Relaxed structures from a DFT study of the etch step (*Si)2(*SiH)GeF + HF(g) → (*Si)2GeF2 + *SiH2 (HF breaking the Ge-Si dimer bond) on Si0.5Ge0.5(100)-(2×1), with one H on each dimer atom

They can include metastable forms and reference structures, such as a clean host or a free molecule. Learned potentials proposed many of the starting structures, and made any amorphous part.

A slab (FGe28H23Si28), relaxed in r2SCAN+rVV10 with the first 32 atoms held:
80
Lattice="11.0667 0 0 0 11.0667 0 0 0 22.5" pbc="T T F"
H 3.598 0.842 6.015
H 9.121 0.841 6.005
H 4.704 1.916 6.021
H 10.257 1.954 6.036
H 0.807 3.582 6.037
H 6.372 3.599 6.016
H 1.93 4.685 6.029
H 7.483 4.721 6.046
H 9.133 6.326 6.044
H 3.584 6.371 6
H 4.724 7.489 6.036
H 10.237 7.505 6.044
H 0.831 9.102 6.049
H 6.342 9.119 6.042
H 1.928 10.234 6.016
H 7.467 10.225 6.018
Ge 2.767 0 6.959
Ge 8.3 0 6.959
Si 0 2.767 6.959
Ge 5.533 2.767 6.959
Ge 2.767 5.533 6.959
Si 8.3 5.533 6.959
Si 0 8.3 6.959
Si 5.533 8.3 6.959
Si 1.383 1.383 8.343
Ge 6.917 1.383 8.343
Si 4.15 4.15 8.343
Ge 9.683 4.15 8.343
Si 1.383 6.917 8.343
Si 6.917 6.917 8.343
Ge 4.15 9.683 8.343
Ge 9.683 9.683 8.343
Si 2.725 2.806 9.675
Si 0.051 5.512 9.704
Ge 5.534 5.534 9.721
Ge 2.751 8.279 9.741
Si 8.258 8.303 9.688
Si 5.55 11.047 9.715
Ge 11.064 0.045 9.76
Ge 8.332 2.743 9.785
Ge 4.118 1.383 10.985
Ge 9.664 6.899 10.987
Si 1.369 4.127 11.137
Si 6.934 4.164 11.06
Si 1.393 9.701 11.059
Si 9.716 1.401 11.225
Ge 4.16 6.92 11.216
Ge 6.907 9.666 11.17
Ge 5.537 2.774 12.364
Si 8.283 5.541 12.361
Ge 11.052 8.32 12.369
Si 2.769 11.055 12.357
Ge 8.338 0.002 12.63
Si 0.039 2.759 12.58
Ge 2.736 5.491 12.614
Si 5.53 8.308 12.636
Si 1.464 1.287 13.823
Si 6.964 6.828 13.837
Si 4.081 9.777 13.84
Ge 6.827 1.439 13.934
Ge 4.23 4.074 13.947
Ge 9.635 4.228 13.854
Ge 1.297 6.984 13.929
Si 9.792 9.639 13.909
Si 4.997 0.455 15.116
Ge 3.263 2.178 15.145
Si 6.064 5.069 15.123
Si 10.552 6.024 15.138
Ge 8.822 7.762 15.054
Ge 2.27 8.875 15.13
Si 0.522 10.596 15.082
Ge 7.778 3.321 15.166
H 5.349 0.041 16.504
H 5.715 5.486 16.511
H 10.86 5.656 16.55
H 0.172 11.01 16.471
H 2.833 2.522 16.579
H 8.188 2.976 16.605
H 2.67 8.532 16.572
F 8.329 8.183 16.693

A slab (FGe28H23Si28), relaxed in r2SCAN+rVV10 with the first 32 atoms held:
80
Lattice="11.0667 0 0 0 11.0667 0 0 0 25" pbc="T T F"
H 3.598 0.842 6.015
H 9.121 0.841 6.005
H 4.704 1.916 6.021
H 10.257 1.954 6.036
H 0.807 3.582 6.037
H 6.372 3.599 6.016
H 1.93 4.685 6.029
H 7.483 4.721 6.046
H 9.133 6.326 6.044
H 3.584 6.371 6
H 4.724 7.489 6.036
H 10.237 7.505 6.044
H 0.831 9.102 6.049
H 6.342 9.119 6.042
H 1.928 10.234 6.016
H 7.467 10.225 6.018
Ge 2.767 0 6.959
Ge 8.3 0 6.959
Si 0 2.767 6.959
Ge 5.533 2.767 6.959
Ge 2.767 5.533 6.959
Si 8.3 5.533 6.959
Si 0 8.3 6.959
Si 5.533 8.3 6.959
Si 1.383 1.383 8.343
Ge 6.917 1.383 8.343
Si 4.15 4.15 8.343
Ge 9.683 4.15 8.343
Si 1.383 6.917 8.343
Si 6.917 6.917 8.343
Ge 4.15 9.683 8.343
Ge 9.683 9.683 8.343
Si 2.725 2.807 9.675
Si 0.05 5.511 9.704
Ge 5.534 5.534 9.72
Ge 2.75 8.278 9.74
Si 8.26 8.302 9.688
Si 5.549 11.047 9.714
Ge 11.065 0.044 9.76
Ge 8.332 2.742 9.784
Ge 4.119 1.384 10.985
Ge 9.664 6.9 10.987
Si 1.369 4.128 11.136
Si 6.934 4.163 11.06
Si 1.392 9.699 11.059
Si 9.716 1.402 11.224
Ge 4.161 6.921 11.216
Ge 6.908 9.666 11.168
Ge 5.537 2.775 12.364
Si 8.286 5.539 12.361
Ge 11.051 8.319 12.371
Si 2.77 11.055 12.356
Ge 8.339 0.001 12.63
Si 0.038 2.759 12.58
Ge 2.736 5.491 12.613
Si 5.53 8.308 12.634
Si 1.465 1.288 13.823
Si 6.965 6.829 13.836
Si 4.083 9.776 13.84
Ge 6.829 1.439 13.933
Ge 4.229 4.075 13.947
Ge 9.637 4.229 13.857
Ge 1.3 6.986 13.93
Si 9.793 9.639 13.912
Si 5 0.454 15.117
Ge 3.265 2.176 15.144
Si 6.065 5.069 15.121
Si 10.552 6.026 15.138
Ge 8.821 7.763 15.056
Ge 2.269 8.878 15.13
Si 0.521 10.599 15.085
Ge 7.779 3.32 15.168
H 5.354 0.04 16.505
H 5.716 5.486 16.508
H 0.17 11.015 16.473
H 2.836 2.519 16.579
H 8.184 2.978 16.609
H 10.861 5.662 16.55
H 2.668 8.537 16.573
F 8.325 8.183 16.695

A slab (F2Ge28H24Si28), relaxed in r2SCAN+rVV10 with the first 32 atoms held:
82
Lattice="11.0667 0 0 0 11.0667 0 0 0 25" pbc="T T F"
H 3.598 0.842 6.015
H 9.121 0.841 6.005
H 4.704 1.916 6.021
H 10.257 1.954 6.036
H 0.807 3.582 6.037
H 6.372 3.599 6.016
H 1.93 4.685 6.029
H 7.483 4.721 6.046
H 9.133 6.326 6.044
H 3.584 6.371 6
H 4.724 7.489 6.036
H 10.237 7.505 6.044
H 0.831 9.102 6.049
H 6.342 9.119 6.042
H 1.928 10.234 6.016
H 7.467 10.225 6.018
Ge 2.767 0 6.959
Ge 8.3 0 6.959
Si 0 2.767 6.959
Ge 5.533 2.767 6.959
Ge 2.767 5.533 6.959
Si 8.3 5.533 6.959
Si 0 8.3 6.959
Si 5.533 8.3 6.959
Si 1.383 1.383 8.343
Ge 6.917 1.383 8.343
Si 4.15 4.15 8.343
Ge 9.683 4.15 8.343
Si 1.383 6.917 8.343
Si 6.917 6.917 8.343
Ge 4.15 9.683 8.343
Ge 9.683 9.683 8.343
Si 2.725 2.807 9.676
Si 0.051 5.512 9.705
Ge 5.533 5.535 9.72
Ge 2.751 8.279 9.74
Si 8.259 8.303 9.689
Si 5.55 11.047 9.715
Ge 11.064 0.044 9.759
Ge 8.332 2.743 9.785
Ge 4.118 1.382 10.985
Ge 9.666 6.901 10.991
Si 1.369 4.128 11.138
Si 6.932 4.164 11.059
Si 1.395 9.702 11.057
Si 9.716 1.4 11.222
Ge 4.159 6.92 11.216
Ge 6.906 9.665 11.171
Ge 5.536 2.774 12.364
Si 8.282 5.539 12.36
Ge 11.061 8.319 12.372
Si 2.77 11.054 12.357
Ge 8.338 0.001 12.629
Si 0.04 2.756 12.574
Ge 2.734 5.494 12.618
Si 5.523 8.312 12.637
Si 1.458 1.281 13.819
Ge 9.637 4.222 13.846
Si 6.947 6.821 13.836
Si 4.072 9.773 13.847
Ge 6.826 1.438 13.934
Ge 4.226 4.07 13.947
Ge 1.305 6.991 13.943
Si 9.801 9.647 13.908
Ge 8.835 7.742 15
Si 4.994 0.454 15.113
Ge 3.256 2.174 15.143
Si 6.062 5.059 15.127
Si 10.559 6.01 15.132
Si 0.522 10.602 15.102
Ge 7.783 3.317 15.163
Ge 2.266 8.882 15.156
H 5.348 0.044 16.503
H 5.717 5.48 16.515
H 10.827 5.644 16.549
H 0.165 11.061 16.471
H 2.828 2.521 16.576
H 8.195 2.975 16.603
H 2.68 8.536 16.59
F 8.406 8.168 16.707
H 9.865 8.394 17.379
F 10.803 8.461 17.467

A slab (F2Ge28H24Si28), relaxed in r2SCAN+rVV10 with the first 32 atoms held:
82
Lattice="11.0667 0 0 0 11.0667 0 0 0 25" pbc="T T F"
H 3.598 0.842 6.015
H 9.121 0.841 6.005
H 4.704 1.916 6.021
H 10.257 1.954 6.036
H 0.807 3.582 6.037
H 6.372 3.599 6.016
H 1.93 4.685 6.029
H 7.483 4.721 6.046
H 9.133 6.326 6.044
H 3.584 6.371 6
H 4.724 7.489 6.036
H 10.237 7.505 6.044
H 0.831 9.102 6.049
H 6.342 9.119 6.042
H 1.928 10.234 6.016
H 7.467 10.225 6.018
Ge 2.767 0 6.959
Ge 8.3 0 6.959
Si 0 2.767 6.959
Ge 5.533 2.767 6.959
Ge 2.767 5.533 6.959
Si 8.3 5.533 6.959
Si 0 8.3 6.959
Si 5.533 8.3 6.959
Si 1.383 1.383 8.343
Ge 6.917 1.383 8.343
Si 4.15 4.15 8.343
Ge 9.683 4.15 8.343
Si 1.383 6.917 8.343
Si 6.917 6.917 8.343
Ge 4.15 9.683 8.343
Ge 9.683 9.683 8.343
Si 2.725 2.807 9.674
Si 0.052 5.513 9.704
Ge 5.533 5.534 9.721
Ge 2.749 8.28 9.742
Si 8.259 8.303 9.688
Si 5.551 11.046 9.714
Ge 11.064 0.044 9.762
Ge 8.333 2.741 9.785
Ge 4.12 1.384 10.982
Ge 9.664 6.9 10.987
Si 1.369 4.128 11.135
Si 6.934 4.163 11.058
Si 1.391 9.698 11.064
Si 9.716 1.399 11.226
Ge 4.158 6.921 11.217
Ge 6.91 9.667 11.169
Ge 5.537 2.774 12.363
Si 8.283 5.54 12.357
Ge 11.045 8.319 12.378
Si 2.77 11.058 12.353
Si 0.038 2.763 12.576
Ge 2.734 5.491 12.616
Si 5.536 8.305 12.632
Ge 8.34 11.066 12.636
Si 1.465 1.292 13.816
Si 6.971 6.828 13.834
Si 4.098 9.786 13.83
Ge 6.83 1.443 13.934
Ge 4.232 4.076 13.947
Ge 9.638 4.234 13.85
Ge 1.285 6.973 13.938
Si 9.786 9.635 13.926
Si 5 0.462 15.117
Ge 3.262 2.18 15.143
Si 6.067 5.072 15.12
Ge 8.815 7.759 15.077
Ge 2.27 8.889 15.09
Si 0.519 10.61 15.079
Ge 7.783 3.325 15.162
Si 10.543 6.017 15.161
H 5.348 0.041 16.504
H 5.718 5.489 16.508
H 0.198 11.025 16.473
H 2.829 2.522 16.577
H 8.193 2.98 16.601
H 10.858 5.598 16.553
H 2.676 8.556 16.552
F 8.242 8.178 16.684
H 1.031 8.334 17.448
F 0.11 8.227 17.493

A slab (F2Ge28H24Si28), relaxed in r2SCAN+rVV10 with the first 32 atoms held:
82
Lattice="11.0667 0 0 0 11.0667 0 0 0 25" pbc="T T F"
H 3.598 0.842 6.015
H 9.121 0.841 6.005
H 4.704 1.916 6.021
H 10.257 1.954 6.036
H 0.807 3.582 6.037
H 6.372 3.599 6.016
H 1.93 4.685 6.029
H 7.483 4.721 6.046
H 9.133 6.326 6.044
H 3.584 6.371 6
H 4.724 7.489 6.036
H 10.237 7.505 6.044
H 0.831 9.102 6.049
H 6.342 9.119 6.042
H 1.928 10.234 6.016
H 7.467 10.225 6.018
Ge 2.767 0 6.959
Ge 8.3 0 6.959
Si 0 2.767 6.959
Ge 5.533 2.767 6.959
Ge 2.767 5.533 6.959
Si 8.3 5.533 6.959
Si 0 8.3 6.959
Si 5.533 8.3 6.959
Si 1.383 1.383 8.343
Ge 6.917 1.383 8.343
Si 4.15 4.15 8.343
Ge 9.683 4.15 8.343
Si 1.383 6.917 8.343
Si 6.917 6.917 8.343
Ge 4.15 9.683 8.343
Ge 9.683 9.683 8.343
Si 2.724 2.806 9.674
Si 0.049 5.511 9.704
Ge 5.536 5.534 9.722
Ge 2.753 8.279 9.741
Si 8.258 8.301 9.688
Si 5.55 11.045 9.714
Ge 11.064 0.046 9.76
Ge 8.332 2.745 9.786
Ge 4.116 1.381 10.981
Ge 9.663 6.898 10.988
Si 1.367 4.127 11.136
Si 6.937 4.167 11.066
Si 1.395 9.702 11.056
Si 9.715 1.404 11.226
Ge 4.162 6.92 11.218
Ge 6.906 9.662 11.169
Ge 5.533 2.773 12.358
Si 8.284 5.546 12.373
Ge 11.054 8.32 12.362
Si 2.769 11.055 12.356
Si 0.038 2.761 12.584
Ge 2.732 5.491 12.61
Si 5.533 8.306 12.642
Ge 8.342 11.061 12.624
Si 1.462 1.285 13.823
Si 4.078 9.774 13.84
Ge 6.816 1.42 13.92
Ge 4.224 4.072 13.939
Ge 9.646 4.24 13.867
Si 6.969 6.833 13.856
Ge 1.29 6.982 13.923
Si 9.792 9.631 13.903
Si 4.99 0.452 15.117
Ge 3.26 2.178 15.144
Ge 7.76 3.314 15.126
Si 6.049 5.07 15.122
Ge 8.826 7.772 15.079
Ge 2.265 8.87 15.126
Si 0.518 10.592 15.078
Si 10.56 6.034 15.164
H 5.352 0.043 16.505
H 5.694 5.458 16.515
H 0.167 11.006 16.466
H 2.833 2.527 16.577
H 8.156 2.949 16.584
H 10.931 5.659 16.554
H 2.665 8.527 16.568
F 8.331 8.293 16.682
H 8.309 4.511 17.492
F 8.404 5.429 17.607

A slab (F2Ge28H24Si28), relaxed in r2SCAN+rVV10 with the first 32 atoms held:
82
Lattice="11.0667 0 0 0 11.0667 0 0 0 25" pbc="T T F"
H 3.598 0.842 6.015
H 9.121 0.841 6.006
H 4.704 1.916 6.021
H 10.257 1.954 6.036
H 0.807 3.582 6.037
H 6.372 3.599 6.017
H 1.93 4.685 6.029
H 7.483 4.721 6.046
H 9.133 6.326 6.044
H 3.584 6.371 6
H 4.724 7.488 6.036
H 10.237 7.505 6.044
H 0.831 9.102 6.049
H 6.342 9.119 6.042
H 1.928 10.234 6.017
H 7.467 10.225 6.018
Ge 2.767 0 6.959
Ge 8.3 0 6.959
Si 0 2.767 6.959
Ge 5.533 2.767 6.959
Ge 2.767 5.533 6.959
Si 8.3 5.533 6.959
Si 0 8.3 6.959
Si 5.533 8.3 6.959
Si 1.383 1.383 8.343
Ge 6.917 1.383 8.343
Si 4.15 4.15 8.343
Ge 9.683 4.15 8.343
Si 1.383 6.917 8.343
Si 6.917 6.917 8.343
Ge 4.15 9.683 8.343
Ge 9.683 9.683 8.343
Si 2.725 2.807 9.677
Si 0.053 5.509 9.706
Ge 5.553 5.527 9.723
Ge 2.735 8.285 9.739
Si 8.256 8.306 9.69
Si 5.547 11.048 9.716
Ge 0.004 0.025 9.762
Ge 8.325 2.757 9.782
Ge 4.116 1.383 10.99
Ge 9.661 6.9 10.985
Si 1.371 4.127 11.141
Si 6.956 4.178 11.1
Si 1.375 9.676 11.097
Si 9.714 1.404 11.183
Ge 4.16 6.923 11.176
Ge 6.905 9.668 11.173
Ge 5.538 2.778 12.372
Si 8.327 5.565 12.413
Ge 11.02 8.278 12.425
Si 2.766 11.05 12.365
Ge 8.335 0.042 12.604
Si 0.022 2.737 12.551
Ge 2.754 5.514 12.587
Si 5.495 8.307 12.612
Si 1.459 1.295 13.815
Si 6.904 6.813 13.822
Ge 6.818 1.44 13.946
Ge 4.219 4.083 13.94
Ge 9.663 4.197 13.869
Si 9.809 9.711 13.891
Si 4.079 9.78 13.855
Ge 1.317 6.96 13.95
Si 4.988 0.461 15.134
Ge 3.26 2.183 15.13
Si 6.054 5.052 15.14
Ge 8.229 8.366 15.075
Ge 2.272 8.872 15.143
Si 0.539 10.614 15.102
Ge 7.783 3.313 15.175
Si 0.101 5.401 15.275
F 7.05 9.503 15.723
H 1.101 4.402 15.75
H 5.274 0.115 16.549
H 5.711 5.484 16.524
H 10.501 5.994 16.457
H 0.17 11.027 16.485
H 2.825 2.53 16.562
H 8.177 2.977 16.621
F 8.838 7.706 16.57
H 2.666 8.542 16.589
